Relaxed structures: P4/mmm FePd(001) on Fm-3m Pd(100)

5 cells of FePd(001) on 5 of Pd(100), with [1-20] along [01-3]; the film is strained by +2.1% and +2.1% in the plane and −2.3% along its normal. The learned potential PET-MAD placed the film on the substrate, for up to three pairs of terminations. DFT then relaxed up to 6 Å on each side of the interface, with the rest of the substrate held and the rest of the film rigid, and the same atoms of each slab alone.

The interface (20 Fe and 50 Pd atoms), relaxed in r2SCAN+rVV10:
70
Lattice="2.7557 5.5115 0 -5.5115 2.7557 0 0 0 38.4" pbc="T T F"
Pd -1.376 1.379 6.965
Pd -4.132 4.134 6.965
Pd -1.376 4.134 6.965
Pd 1.38 4.134 6.965
Pd -1.376 6.89 6.965
Pd -5.511 2.756 8.885
Pd -2.755 2.756 8.885
Pd 0.001 2.756 8.885
Pd -2.755 5.512 8.885
Pd 0.001 5.512 8.885
Pd -1.377 1.379 10.816
Pd -4.132 4.135 10.816
Pd -1.377 4.135 10.816
Pd 1.379 4.135 10.816
Pd -1.377 6.891 10.816
Pd -0.005 0.005 12.761
Pd -2.751 2.764 12.761
Pd 0.001 2.757 12.758
Pd -2.758 5.506 12.761
Pd 0.008 5.509 12.761
Pd -1.359 1.395 14.731
Pd -1.361 4.117 14.731
Pd 1.362 4.119 14.73
Pd -4.148 4.152 14.731
Pd -1.376 6.891 14.665
Pd -2.816 2.763 16.671
Pd -2.694 5.509 16.667
Pd 0.006 5.573 16.669
Pd -2.76 8.207 16.669
Pd 0.003 2.756 16.865
Fe -1.373 6.888 18.503
Fe -0.347 0.958 18.788
Fe -1.79 3.109 18.786
Fe 0.365 4.552 18.785
Fe -3.707 5.153 18.786
Pd -3.857 3.272 20.509
Pd -1.638 4.992 20.508
Pd 0.526 6.619 20.508
Pd -3.267 7.156 20.509
Pd 0.008 2.755 20.707
Fe -0.3 0.77 22.367
Fe -1.976 3.062 22.367
Fe 0.315 4.739 22.367
Fe -3.519 5.202 22.367
Fe -1.37 6.888 22.374
Pd -2.197 1.101 24.186
Pd 0.008 2.754 24.186
Pd -3.85 3.306 24.186
Pd -1.646 4.959 24.186
Pd -3.299 7.164 24.186
Fe -0.268 0.825 26.004
Fe -1.921 3.03 26.004
Fe 0.283 4.684 26.004
Fe -3.575 5.235 26.004
Fe -1.37 6.888 26.004
Pd -2.197 1.101 27.823
Pd 0.008 2.754 27.823
Pd -3.85 3.306 27.823
Pd -1.646 4.959 27.823
Pd -3.299 7.164 27.823
Fe -0.268 0.825 29.641
Fe -1.921 3.03 29.641
Fe 0.283 4.684 29.641
Fe -3.575 5.235 29.641
Fe -1.37 6.888 29.641
Pd -2.197 1.101 31.459
Pd 0.008 2.754 31.459
Pd -3.85 3.306 31.459
Pd -1.646 4.959 31.459
Pd -3.299 7.164 31.459

The strained slab of P4/mmm FePd(001) alone (20 Fe and 20 Pd atoms), relaxed in r2SCAN+rVV10:
40
Lattice="2.7557 5.5115 0 -5.5115 2.7557 0 0 0 25.92" pbc="T T F"
Fe -0.264 0.822 6.609
Fe -1.918 3.027 6.609
Fe 0.287 4.68 6.609
Fe -3.571 5.232 6.609
Fe -1.367 6.885 6.609
Pd -2.193 1.098 8.399
Pd 0.011 2.751 8.399
Pd -3.847 3.303 8.399
Pd -1.642 4.956 8.399
Pd -3.296 7.16 8.399
Fe -0.264 0.822 10.236
Fe -1.918 3.027 10.236
Fe 0.287 4.68 10.236
Fe -3.571 5.231 10.236
Fe -1.366 6.885 10.236
Pd -2.193 1.098 12.051
Pd 0.011 2.751 12.051
Pd -3.847 3.303 12.051
Pd -1.642 4.956 12.051
Pd -3.296 7.16 12.051
Fe -0.264 0.822 13.869
Fe -1.918 3.027 13.869
Fe 0.287 4.68 13.869
Fe -3.571 5.232 13.869
Fe -1.367 6.885 13.869
Pd -2.193 1.098 15.688
Pd 0.011 2.751 15.688
Pd -3.847 3.303 15.688
Pd -1.642 4.956 15.688
Pd -3.296 7.16 15.688
Fe -0.264 0.822 17.506
Fe -1.918 3.027 17.506
Fe 0.287 4.68 17.506
Fe -3.571 5.232 17.506
Fe -1.367 6.885 17.506
Pd -2.193 1.098 19.324
Pd 0.011 2.751 19.324
Pd -3.847 3.303 19.324
Pd -1.642 4.956 19.324
Pd -3.296 7.16 19.324
